Relaxed structures from a DFT study of a Ga vacancy near the interface of Al2O3 on GaN(0001)

They can include metastable forms and reference structures, such as a clean host or a free molecule. Learned potentials proposed many of the starting structures, and made any amorphous part.

A periodic cell (Al52Ga74H4N75O79, charge +1), relaxed in r2SCAN:
284
Lattice="11.4785 0 0 -0.4415 11.47 0 -0.3313 -0.3754 23.6772" pbc="T T T"
N 7.852 5.498 0.043
N 0.794 10.083 0.038
N 8.734 2.459 0.111
N 2.51 4.003 0.063
N 10.941 4.786 0.12
N 6.957 8.558 0.15
N 6.536 0.179 0.235
N 0.331 1.685 0.187
N 4.743 6.26 0.169
N 1.683 7.054 0.239
N 3.908 9.364 0.183
N 10.04 7.83 0.296
N 9.15 10.888 0.285
Ga 5.155 1.49 0.67
Ga 2.155 2.194 0.691
Ga 7.351 3.739 0.671
Ga 4.296 4.468 0.743
Ga 2.546 10.621 0.737
Ga 8.3 0.733 0.849
Ga 10.471 3.008 0.763
Ga 1.215 5.24 0.788
Ga 9.565 6.004 0.802
Ga 6.537 6.75 0.784
Ga 3.483 7.566 0.835
Ga 0.345 8.35 0.825
Ga 5.666 9.833 0.82
Ga 10.965 11.332 0.79
Ga 8.679 9.082 0.885
N 4.248 4.291 2.642
N 5.191 1.442 2.666
N 2.099 2.178 2.668
N 10.502 2.967 2.719
N 7.402 3.729 2.678
N 1.215 5.256 2.738
N 6.703 6.85 2.689
N 3.311 7.685 2.716
N 2.543 10.632 2.708
N 10.96 11.367 2.737
N 8.295 0.697 2.779
N 9.618 6.01 2.757
N 0.347 8.327 2.767
N 8.739 9.103 2.812
N 5.657 9.873 2.763
Ga 3.441 0.947 3.346
Ga 5.657 3.237 3.345
Ga 6.524 0.192 3.378
Ga 0.345 1.691 3.362
Ga 8.731 2.487 3.374
Ga 2.536 3.976 3.366
Ga 10.941 4.735 3.395
Ga 7.827 5.491 3.377
Ga 1.679 7.022 3.405
Ga 10.052 7.795 3.395
Ga 6.952 8.577 3.418
Ga 3.891 9.357 3.385
Ga 0.802 10.106 3.402
Ga 9.185 10.893 3.404
N 6.527 0.184 5.322
N 3.43 0.941 5.302
N 0.349 1.691 5.317
N 8.746 2.471 5.33
N 5.655 3.22 5.297
N 2.537 3.979 5.318
N 10.949 4.744 5.344
N 7.862 5.513 5.322
N 1.661 7.039 5.346
N 10.065 7.806 5.342
N 3.875 9.37 5.329
N 0.79 10.105 5.344
N 9.193 10.886 5.348
N 6.979 8.6 5.354
N 4.774 6.295 5.5
Ga 4.317 4.491 5.895
Ga 6.553 6.803 5.937
Ga 3.427 7.58 5.929
Ga -0.08 -0.084 5.998
Ga 8.297 0.684 5.97
Ga 5.191 1.445 5.953
Ga 2.104 2.198 5.977
Ga 10.514 2.96 5.988
Ga 7.415 3.736 5.961
Ga 1.228 5.259 5.996
Ga 9.623 6.023 5.974
Ga 0.346 8.323 5.992
Ga 8.758 9.099 5.981
Ga 5.641 9.875 5.968
Ga 2.546 10.635 5.978
N 8.301 0.669 7.918
N 5.18 1.449 7.895
N 2.1 2.199 7.934
N 10.525 2.95 7.945
N 7.423 3.738 7.907
N 4.318 4.506 7.866
N 9.618 6.021 7.919
N 6.558 6.819 7.901
N 3.427 7.581 7.899
N 0.351 8.314 7.941
N 8.775 9.094 7.926
N 5.639 9.884 7.91
N 2.537 10.632 7.923
N -0.067 -0.095 7.95
N 1.221 5.259 7.961
Ga 8.747 2.449 8.549
Ga 5.644 3.23 8.502
Ga 2.571 3.975 8.543
Ga 4.774 6.303 8.473
Ga 6.99 8.625 8.519
Ga 3.869 9.371 8.54
Ga 6.52 0.206 8.559
Ga 3.427 0.933 8.588
Ga 0.355 1.668 8.637
Ga 10.91 4.746 8.587
Ga 7.857 5.525 8.562
Ga 1.677 7.056 8.577
Ga 10.073 7.788 8.592
Ga 0.796 10.084 8.618
Ga 9.204 10.883 8.585
N 5.636 3.257 10.424
N 4.787 6.323 10.398
N 6.995 8.668 10.446
N 6.493 0.252 10.502
N 3.403 0.927 10.538
N 8.745 2.452 10.483
N 2.605 3.976 10.501
N 7.821 5.535 10.518
N 10.075 7.755 10.541
N 3.858 9.377 10.477
N 9.223 10.89 10.528
N 0.352 1.637 10.628
N 10.88 4.744 10.556
N 1.702 7.031 10.556
N 0.806 10.021 10.579
Ga 1.229 5.218 11.006
Ga 10.481 2.929 11.149
Ga 7.397 3.721 11.052
Ga 4.381 4.561 11.066
Ga 6.515 6.87 11.07
Ga 3.494 7.588 11.084
Ga 8.782 9.112 11.097
Ga 5.638 9.923 11.061
Ga 8.285 0.669 11.182
Ga 5.151 1.521 11.167
Ga 2.129 2.214 11.211
Ga 2.541 10.614 11.211
Ga 9.543 6.023 11.281
Ga 0.345 8.24 11.258
Ga -0.504 11.273 11.305
H 8.307 0.606 12.716
O 1.107 5.038 12.835
O 6.59 7.39 12.829
O 4.802 1.945 12.934
O 7.321 3.376 12.871
O 4.778 4.785 12.904
O 3.886 7.507 12.882
O 9.079 8.968 12.922
O 5.339 9.996 12.872
O 1.837 2.464 13.045
O 10.396 3.009 13.08
O 9.037 6.134 13.131
O -0.244 10.717 13.096
O 2.561 10.841 13.09
O 0.23 7.86 13.16
Al 5.606 3.317 13.74
Al 8.146 7.677 13.665
Al 0.507 3.602 13.793
Al 5.3 8.382 13.806
Al 8.729 2.908 13.886
Al 4.029 6.066 13.916
Al 0.841 6.387 13.939
Al 4.171 10.893 13.934
Al 10.574 9.21 14.074
Al 1.135 11.148 14.311
Al 2.835 2.412 14.533
O 8.652 1.334 14.745
O -0.287 5.237 14.823
O 2.431 6.204 14.759
O 6.967 8.625 14.85
Al 9.342 5.739 14.913
O 5.531 0.477 15.003
O 4.115 3.612 14.984
O 4.253 9.422 14.968
O 5.086 6.859 15.056
O 9.649 7.627 15.099
O 0.417 0.791 15.18
O 3.039 0.754 15.217
O 6.649 2.983 15.22
O 8.978 4.02 15.185
O 0.712 9.631 15.231
O 9.442 10.25 15.218
Al 10.143 0.508 15.37
O 1.354 3.156 15.362
Al 7.021 1.178 15.585
O 7.531 5.947 15.647
Al 7.958 9.646 15.941
Al 6.502 7.322 16.124
Al 7.459 4.227 16.283
Al 4.496 0.846 16.493
Al 2.421 6.502 16.506
Al 0.619 1.985 16.638
Al -0.155 5.074 16.629
O 7.249 11.1 16.555
Al 4.337 3.973 16.716
Al 4.071 9.165 16.658
O 10.32 1.453 16.842
O 2.589 8.225 16.847
O 0.742 6.516 16.887
Al 0.975 9.1 16.889
O 9.731 5.83 16.96
Al 9.619 7.615 17.018
O 7.968 8.277 17.081
O 6.141 1.448 17.201
O 3.805 2.377 17.266
O 5.326 8.059 17.347
O 5.914 4.535 17.356
O 3.219 5.218 17.414
O 10.764 8.908 17.434
O -0.005 3.568 17.512
O 3.972 10.76 17.456
O 8.493 3.827 17.772
Al 9.541 2.461 18.029
Al 7.134 0.372 18.075
O 1.511 1.406 18.125
O 1.551 9.86 18.475
Al 9.052 5.367 18.693
O 8.479 1.19 18.763
Al 3.271 2.317 18.947
O 9.689 7.228 19.004
Al 5.066 7.681 19.06
Al 10.263 9.31 19.114
Al 1.524 -0.019 19.208
Al 5.881 4.641 19.18
O 5.897 10.799 19.25
O -0.638 11.028 19.307
Al 0.296 3.475 19.385
O 2.124 3.681 19.36
Al 2.917 5.326 19.369
O 4.64 6.015 19.423
O 3.741 8.815 19.429
O 8.674 10.127 19.364
Al 4.083 10.657 19.356
O 10.549 2.203 19.502
O 10.69 4.963 19.461
O 1.661 6.646 19.456
O 3.387 0.608 19.602
Al 1.935 8.45 19.649
Al 9.852 0.505 19.68
O 4.797 3.274 19.659
O 7.52 5.213 19.701
Al -0.206 6.673 19.819
O 6.49 8.098 19.94
Al 7.103 9.692 19.867
O 0.105 8.511 20.083
O 1.573 -0.278 21.141
O 0.519 3.62 21.311
O 3.032 5.141 21.302
O 3.974 10.625 21.326
O 9.314 0.633 21.416
O 6.714 2.077 21.352
Al 5.222 2.942 21.526
O 5.795 4.768 21.535
O 2.033 8.649 21.472
O 3.4 2.288 21.555
O 8.944 3.859 21.581
Al 7.588 5.133 21.633
O 10.777 6.323 21.563
O 7.23 9.76 21.64
Al 3.162 0.459 21.668
O 8.012 6.919 21.73
O 4.824 7.638 21.749
Al 2.221 3.643 21.847
O 10.019 9.263 21.75
Al 0.469 9.59 21.76
Al 8.336 2.132 21.895
Al 10.593 4.522 21.906
Al 6.623 8.069 21.882
Al 4.47 5.895 21.97
Al 3.66 9.003 22.002
Al 9.62 7.527 22.144
Al 8.756 10.478 22.14
H -0.023 1.29 22.843
H 6.239 -0.221 22.89
H 1.353 6.699 22.896
N 5.261 2.865 23.645
N 3.092 0.51 23.652

A periodic cell (Al52Ga74H4N75O79, charge +2, net moment 1 μB), relaxed in r2SCAN:
284
Lattice="11.4785 0 0 -0.4415 11.47 0 -0.3313 -0.3754 23.6772" pbc="T T T"
N 2.467 3.986 0.045
N 0.752 10.065 0.038
N 8.7 2.433 0.113
N 10.892 4.777 0.131
N 7.828 5.453 0.093
N 4.691 6.235 0.126
N 6.51 0.14 0.232
N 0.287 1.662 0.188
N 1.635 7.045 0.226
N 6.913 8.513 0.181
N 3.875 9.359 0.167
N 9.988 7.807 0.321
N 9.104 10.844 0.304
Ga 6.497 6.695 0.441
Ga 5.122 1.452 0.65
Ga 2.113 2.174 0.678
Ga 7.313 3.689 0.678
Ga 4.262 4.421 0.664
Ga 3.436 7.565 0.749
Ga 2.502 10.615 0.723
Ga 10.437 2.99 0.765
Ga 1.176 5.226 0.774
Ga 9.53 5.987 0.845
Ga 0.297 8.34 0.833
Ga 5.621 9.812 0.83
Ga 10.922 11.31 0.797
Ga 8.268 0.706 0.854
Ga 8.634 9.048 0.929
N 5.163 1.407 2.648
N 4.212 4.22 2.59
N 2.068 2.185 2.655
N 10.473 2.965 2.719
N 7.367 3.713 2.683
N 1.16 5.262 2.724
N 3.233 7.736 2.655
N 2.493 10.632 2.693
N 10.901 11.345 2.742
N 8.265 0.678 2.783
N 9.462 6.007 2.801
N 0.285 8.316 2.774
N 5.617 9.848 2.768
N 8.583 9.012 2.859
Ga 3.403 0.943 3.335
Ga 5.645 3.162 3.331
Ga 6.497 0.185 3.383
Ga 0.317 1.677 3.36
Ga 8.721 2.462 3.386
Ga 2.463 3.97 3.351
Ga 10.877 4.741 3.398
Ga 1.603 7.018 3.398
Ga 9.99 7.784 3.431
Ga 3.843 9.418 3.377
Ga 0.76 10.102 3.402
Ga 9.132 10.851 3.417
Ga 7.73 5.405 3.517
Ga 6.806 8.595 3.593
N 5.835 6.634 3.824
N 5.075 6.392 5.012
N 6.548 0.201 5.324
N 3.45 0.956 5.289
N 0.386 1.712 5.311
N 8.778 2.473 5.333
N 5.708 3.22 5.27
N 2.606 4.025 5.286
N 10.996 4.755 5.341
N 1.744 7.047 5.324
N 3.917 9.411 5.308
N 0.813 10.114 5.34
N 7.933 5.506 5.415
N 10.106 7.814 5.368
N 9.223 10.9 5.353
N 7.034 8.658 5.479
Ga 4.416 4.527 5.809
Ga 3.524 7.621 5.863
Ga -0.048 -0.063 6.003
Ga 8.322 0.69 5.985
Ga 5.208 1.457 5.957
Ga 2.145 2.227 5.97
Ga 10.548 2.97 5.996
Ga 7.457 3.716 6.006
Ga 1.281 5.272 5.992
Ga 9.7 6.027 6.018
Ga 0.401 8.333 5.998
Ga 8.831 9.134 6.037
Ga 5.662 9.924 6.029
Ga 2.562 10.657 5.981
Ga 6.723 6.855 6.076
N 4.374 4.566 7.77
N 3.5 7.579 7.819
N 8.33 0.68 7.927
N 5.208 1.474 7.892
N 2.142 2.225 7.919
N 10.558 2.965 7.945
N 7.458 3.746 7.929
N 1.263 5.275 7.945
N 9.662 6.034 7.949
N 0.4 8.324 7.939
N 5.668 9.911 7.947
N 2.57 10.643 7.917
N -0.032 -0.076 7.95
N 6.602 6.835 7.958
N 8.825 9.11 7.966
Ga 5.664 3.263 8.494
Ga 2.631 4.005 8.514
Ga 4.813 6.32 8.492
Ga 3.896 9.374 8.541
Ga 6.546 0.238 8.586
Ga 3.457 0.949 8.588
Ga 0.396 1.688 8.637
Ga 8.783 2.457 8.568
Ga 10.957 4.755 8.6
Ga 7.905 5.526 8.601
Ga 1.738 7.069 8.555
Ga 10.124 7.801 8.62
Ga 7.031 8.659 8.559
Ga 0.829 10.099 8.624
Ga 9.242 10.905 8.61
N 5.656 3.276 10.413
N 4.813 6.337 10.401
N 6.518 0.271 10.521
N 3.428 0.939 10.533
N 8.773 2.464 10.493
N 2.643 3.994 10.476
N 7.852 5.542 10.54
N 1.738 7.045 10.536
N 7.026 8.685 10.473
N 3.881 9.384 10.473
N 9.252 10.907 10.544
N 0.383 1.652 10.623
N 10.916 4.754 10.56
N 10.109 7.767 10.559
N 0.832 10.034 10.579
Ga 1.267 5.232 10.999
Ga 7.418 3.728 11.059
Ga 4.408 4.575 11.07
Ga 6.544 6.88 11.08
Ga 3.521 7.599 11.091
Ga 8.813 9.128 11.112
Ga 5.661 9.938 11.068
Ga 8.312 0.684 11.202
Ga 5.171 1.542 11.169
Ga 2.159 2.234 11.203
Ga 10.51 2.939 11.151
Ga 2.567 10.627 11.211
Ga -0.033 -0.18 11.31
Ga 9.575 6.031 11.293
Ga 0.381 8.251 11.261
H 8.346 0.627 12.732
O 1.127 5.05 12.828
O 6.602 7.385 12.841
O 4.798 1.961 12.931
O 7.327 3.369 12.875
O 4.796 4.795 12.905
O 3.897 7.508 12.888
O 9.094 8.976 12.936
O 5.354 9.995 12.876
O 1.845 2.481 13.036
O 10.408 3.013 13.08
O 9.05 6.139 13.133
O -0.229 10.726 13.1
O 2.573 10.848 13.091
O 0.248 7.87 13.162
Al 5.61 3.324 13.737
Al 8.159 7.683 13.671
Al 0.516 3.615 13.787
Al 5.311 8.379 13.807
Al 8.741 2.901 13.88
Al 4.037 6.065 13.919
Al 0.852 6.394 13.936
Al 4.182 10.885 13.927
Al 10.586 9.222 14.075
Al 1.143 11.158 14.318
Al 2.835 2.419 14.525
O 8.647 1.338 14.76
O -0.282 5.238 14.813
O 2.439 6.203 14.761
Al 9.347 5.734 14.905
O 6.969 8.625 14.855
O 5.52 0.478 15.002
O 4.104 3.628 14.978
O 4.257 9.418 14.965
O 5.088 6.857 15.066
O 9.647 7.623 15.103
O 0.412 0.796 15.185
O 3.024 0.764 15.221
O 6.633 2.986 15.226
O 8.974 4.019 15.179
O 0.713 9.636 15.237
O 9.444 10.252 15.229
Al 10.14 0.51 15.375
O 1.35 3.164 15.361
Al 7.009 1.182 15.585
O 7.535 5.949 15.659
Al 7.955 9.651 15.943
Al 6.502 7.323 16.126
Al 7.453 4.227 16.27
Al 4.48 0.845 16.484
Al 2.422 6.505 16.502
Al 0.611 1.991 16.635
Al -0.147 5.07 16.617
Al 4.066 9.164 16.65
O 7.231 11.097 16.557
Al 4.32 3.972 16.706
O 10.314 1.454 16.85
O 0.743 6.518 16.875
O 2.589 8.223 16.856
Al 0.966 9.087 16.887
O 9.738 5.822 16.962
Al 9.609 7.609 17.003
O 7.963 8.282 17.088
O 6.12 1.448 17.202
O 3.786 2.379 17.258
O 5.892 4.543 17.347
O 3.209 5.22 17.432
O 5.315 8.053 17.354
O 10.757 8.891 17.438
O -0.004 3.574 17.519
O 3.954 10.757 17.455
O 8.475 3.818 17.767
Al 9.507 2.441 18.031
Al 7.105 0.365 18.071
O 1.502 1.406 18.132
O 1.534 9.848 18.482
Al 9.042 5.36 18.67
O 8.454 1.171 18.768
Al 3.214 2.298 18.922
O 9.662 7.217 19.012
Al 5.038 7.674 19.055
Al 10.24 9.298 19.106
Al 1.498 -0.031 19.207
Al 5.848 4.622 19.151
Al 4.056 10.653 19.347
O 5.873 10.789 19.251
O -0.662 11.019 19.297
Al 0.257 3.466 19.385
O 2.087 3.667 19.375
Al 2.871 5.313 19.352
O 8.657 10.113 19.39
O 10.516 2.192 19.505
O 10.654 4.952 19.484
O 4.609 6.01 19.479
O 1.623 6.639 19.457
O 3.72 8.805 19.452
O 3.359 0.599 19.605
Al 1.906 8.441 19.65
Al 9.828 0.49 19.685
O 4.763 3.273 19.659
O 7.489 5.202 19.676
Al -0.241 6.666 19.83
O 6.469 8.086 19.936
Al 7.078 9.688 19.861
O 0.073 8.507 20.096
O 1.542 -0.296 21.141
O 6.699 2.071 21.324
O 0.472 3.597 21.319
O 2.967 5.13 21.292
O 3.954 10.628 21.325
O 9.29 0.608 21.429
Al 5.198 2.912 21.51
Al 7.569 5.102 21.545
O 2.006 8.634 21.476
O 3.374 2.277 21.557
O 8.906 3.847 21.589
O 5.777 4.759 21.554
O 10.742 6.314 21.579
O 7.193 9.739 21.649
Al 3.129 0.45 21.657
O 7.966 6.883 21.749
Al 2.178 3.618 21.823
O 4.804 7.635 21.757
Al 6.595 8.059 21.838
O 9.979 9.234 21.771
Al 0.434 9.571 21.757
Al 8.307 2.107 21.894
Al 10.557 4.512 21.91
Al 4.421 5.887 21.864
Al 3.632 9.01 21.981
Al 9.581 7.506 22.165
Al 8.725 10.453 22.151
H -0.071 1.263 22.843
H 6.216 -0.271 22.888
H 1.276 6.697 22.883
N 3.053 0.497 23.642
N 5.237 2.829 23.627

A periodic cell (Al52Ga74H4N75O79, charge +2, net moment 1 μB), relaxed in r2SCAN:
284
Lattice="11.4785 0 0 -0.4415 11.47 0 -0.3313 -0.3754 23.6772" pbc="T T T"
N 7.855 5.479 0.033
N 0.804 10.089 0.036
N 8.749 2.449 0.109
N 10.937 4.784 0.102
N 6.968 8.532 0.146
N 6.579 0.13 0.203
N 0.389 1.706 0.246
N 4.731 6.204 0.23
N 1.676 7.067 0.233
N 3.911 9.348 0.176
N 10.04 7.824 0.294
N 9.18 10.887 0.277
Ga 5.204 1.429 0.63
Ga 2.254 2.24 0.561
Ga 7.34 3.723 0.636
Ga 4.252 4.369 0.639
Ga 10.48 3.016 0.741
Ga 1.219 5.24 0.723
Ga 6.548 6.724 0.732
Ga 2.557 10.625 0.708
Ga 8.319 0.718 0.833
Ga 9.562 5.998 0.783
Ga 3.479 7.555 0.787
Ga 0.335 8.361 0.815
Ga 5.676 9.803 0.808
Ga 10.988 11.342 0.771
Ga 8.686 9.08 0.866
N 2.768 2.533 2.471
N 3.925 3.73 2.495
N 5.311 1.309 2.631
N 10.474 3.003 2.716
N 7.325 3.723 2.66
N 1.154 5.324 2.704
N 9.577 6.02 2.747
N 6.733 6.838 2.663
N 3.241 7.746 2.694
N 2.535 10.675 2.692
N 10.981 11.403 2.733
N 8.333 0.684 2.77
N 0.321 8.375 2.761
N 8.722 9.099 2.799
N 5.66 9.822 2.754
Ga 3.558 0.942 3.322
Ga 5.61 3.083 3.307
Ga 6.581 0.122 3.378
Ga 8.658 2.486 3.37
Ga 10.894 4.781 3.399
Ga 7.826 5.449 3.389
Ga 1.591 7.077 3.42
Ga 10.034 7.808 3.393
Ga 6.957 8.589 3.433
Ga 3.887 9.423 3.39
Ga 0.814 10.136 3.412
Ga 9.179 10.864 3.406
Ga 0.052 1.65 3.481
Ga 2.386 4.158 3.502
N 6.529 0.174 5.322
N 3.419 0.957 5.275
N 0.328 1.71 5.34
N 8.726 2.477 5.321
N 5.62 3.219 5.258
N 10.929 4.763 5.345
N 7.837 5.509 5.321
N 1.635 7.054 5.349
N 10.049 7.814 5.34
N 3.863 9.383 5.324
N 0.781 10.119 5.347
N 9.19 10.889 5.346
N 2.497 4.018 5.375
N 6.966 8.599 5.357
N 4.744 6.308 5.532
Ga 4.306 4.467 5.934
Ga 8.289 0.684 5.985
Ga 5.19 1.438 5.956
Ga 2.104 2.201 5.986
Ga 10.474 2.998 6.021
Ga 7.383 3.736 5.966
Ga 9.596 6.037 5.988
Ga 6.565 6.815 5.972
Ga 3.382 7.619 5.966
Ga 0.32 8.341 6.009
Ga 8.745 9.102 5.998
Ga 5.633 9.875 5.99
Ga 2.536 10.652 5.985
Ga 10.943 11.37 6.033
Ga 1.181 5.298 6.057
N 8.289 0.674 7.924
N 5.168 1.454 7.889
N 2.086 2.206 7.928
N 7.401 3.74 7.903
N 4.306 4.513 7.869
N 9.595 6.028 7.925
N 6.539 6.823 7.906
N 3.409 7.587 7.906
N 0.334 8.323 7.949
N 8.758 9.101 7.934
N 5.625 9.888 7.919
N 2.523 10.639 7.921
N -0.083 -0.088 7.961
N 10.506 2.963 7.953
N 1.198 5.274 7.99
Ga 5.628 3.232 8.523
Ga 4.759 6.311 8.499
Ga 6.974 8.629 8.542
Ga 6.505 0.211 8.575
Ga 3.416 0.937 8.594
Ga 0.337 1.676 8.648
Ga 8.725 2.454 8.566
Ga 2.558 3.985 8.555
Ga 10.884 4.758 8.616
Ga 7.834 5.528 8.58
Ga 1.662 7.073 8.608
Ga 10.054 7.796 8.611
Ga 3.856 9.379 8.557
Ga 0.784 10.091 8.637
Ga 9.186 10.886 8.61
N 5.622 3.255 10.437
N 4.774 6.327 10.412
N 6.477 0.263 10.512
N 3.391 0.926 10.535
N 8.735 2.457 10.491
N 2.596 3.981 10.5
N 7.807 5.537 10.53
N 6.982 8.674 10.461
N 3.846 9.383 10.483
N 9.21 10.894 10.544
N 0.334 1.639 10.623
N 10.867 4.749 10.57
N 1.692 7.037 10.572
N 10.06 7.758 10.55
N 0.791 10.024 10.587
Ga 1.22 5.221 11.017
Ga 7.386 3.723 11.063
Ga 4.372 4.564 11.077
Ga 6.503 6.875 11.088
Ga 3.486 7.598 11.098
Ga 8.767 9.117 11.118
Ga 5.625 9.934 11.075
Ga 8.269 0.675 11.202
Ga 5.129 1.526 11.185
Ga 2.114 2.213 11.192
Ga 10.47 2.932 11.166
Ga 2.528 10.613 11.221
Ga 9.529 6.027 11.296
Ga 0.329 8.242 11.274
Ga -0.516 11.276 11.327
H 8.294 0.609 12.732
O 1.108 5.028 12.839
O 6.588 7.394 12.845
O 7.313 3.353 12.874
O 4.795 4.791 12.907
O 3.899 7.525 12.888
O 9.078 8.97 12.937
O 5.328 10.024 12.88
O 4.737 1.962 12.956
O 1.833 2.44 13.013
O 10.404 3.004 13.092
O 9.039 6.133 13.141
O -0.249 10.718 13.116
O 2.548 10.821 13.089
O 0.221 7.845 13.159
Al 8.147 7.676 13.681
Al 5.609 3.314 13.75
Al 0.533 3.583 13.793
Al 5.304 8.414 13.812
Al 8.73 2.906 13.899
Al 4.058 6.08 13.906
Al 0.856 6.383 13.941
Al 4.15 10.923 13.954
Al 10.574 9.203 14.094
Al 1.141 11.104 14.339
Al 2.896 2.368 14.454
O 2.457 6.187 14.737
O 8.676 1.333 14.758
O -0.261 5.242 14.845
Al 9.364 5.741 14.919
O 6.969 8.637 14.855
O 5.562 0.488 15.001
O 4.135 3.59 14.979
O 4.262 9.443 14.971
O 5.084 6.87 15.076
O 9.636 7.633 15.106
O 3.096 0.713 15.184
O 0.465 0.75 15.245
O 6.67 2.981 15.216
O 8.974 4.037 15.18
O 0.71 9.562 15.227
O 9.454 10.268 15.236
O 1.415 3.118 15.318
Al 10.181 0.527 15.391
Al 7.045 1.182 15.589
O 7.546 5.967 15.671
Al 7.965 9.66 15.938
Al 6.507 7.339 16.131
Al 7.454 4.24 16.268
Al 4.521 0.852 16.491
Al 2.481 6.525 16.468
Al 0.673 2.038 16.64
Al -0.093 5.173 16.646
O 7.252 11.103 16.56
Al 4.315 3.959 16.704
Al 4.106 9.188 16.659
O 10.348 1.584 16.804
O 0.763 6.696 16.777
O 2.665 8.22 16.854
Al 0.961 8.93 16.863
O 9.767 5.844 16.976
Al 9.59 7.624 17.023
O 7.958 8.3 17.094
O 6.155 1.462 17.206
O 3.803 2.365 17.272
O 5.896 4.531 17.329
O 3.175 5.199 17.406
O 5.352 8.082 17.357
O 10.738 8.903 17.435
O 0.187 3.681 17.508
O 4.005 10.77 17.469
O 8.485 3.844 17.765
Al 9.467 2.443 18.026
Al 7.116 0.353 18.073
O 1.528 1.437 18.161
O 1.542 9.81 18.447
Al 9.051 5.372 18.697
O 8.477 1.153 18.755
Al 3.281 2.296 18.957
O 9.671 7.22 19.023
Al 5.881 4.63 19.143
Al 5.076 7.674 19.053
Al 10.279 9.324 19.102
Al 1.543 -0.048 19.168
O 5.913 10.778 19.261
O -0.625 11.042 19.274
O 10.53 2.224 19.448
Al 0.301 3.477 19.354
Al 2.921 5.345 19.351
O 4.648 6.005 19.383
O 1.634 6.639 19.414
O 8.698 10.124 19.403
Al 4.104 10.633 19.358
O 2.161 3.673 19.462
O 10.678 4.962 19.472
O 3.748 8.795 19.453
O 3.402 0.575 19.596
O 4.826 3.257 19.65
Al 1.934 8.44 19.638
Al 9.871 0.51 19.674
O 7.508 5.203 19.697
Al -0.224 6.675 19.829
Al 7.121 9.676 19.871
O 6.487 8.088 19.957
O 0.1 8.51 20.086
O 1.585 -0.304 21.12
O 6.74 2.054 21.329
O 0.483 3.587 21.278
O 3.03 5.195 21.283
O 3.997 10.599 21.32
O 9.352 0.637 21.417
O 3.418 2.271 21.52
Al 5.247 2.912 21.502
O 2.033 8.62 21.471
Al 3.182 0.437 21.622
O 8.938 3.85 21.573
O 5.787 4.752 21.561
Al 7.582 5.119 21.616
O 10.79 6.319 21.573
O 7.249 9.745 21.648
Al 2.219 3.648 21.684
O 8.02 6.9 21.73
Al 0.476 9.577 21.747
O 4.834 7.605 21.782
O 10.036 9.253 21.766
Al 8.351 2.123 21.884
Al 10.585 4.514 21.872
Al 6.633 8.053 21.876
Al 4.469 5.871 22.003
Al 3.666 8.979 21.981
Al 9.624 7.52 22.138
Al 8.777 10.473 22.123
H 6.298 -0.293 22.86
H 0.041 1.322 22.897
H 1.345 6.732 22.889
N 3.128 0.488 23.601
N 5.27 2.819 23.615
N 2.16 3.658 23.594
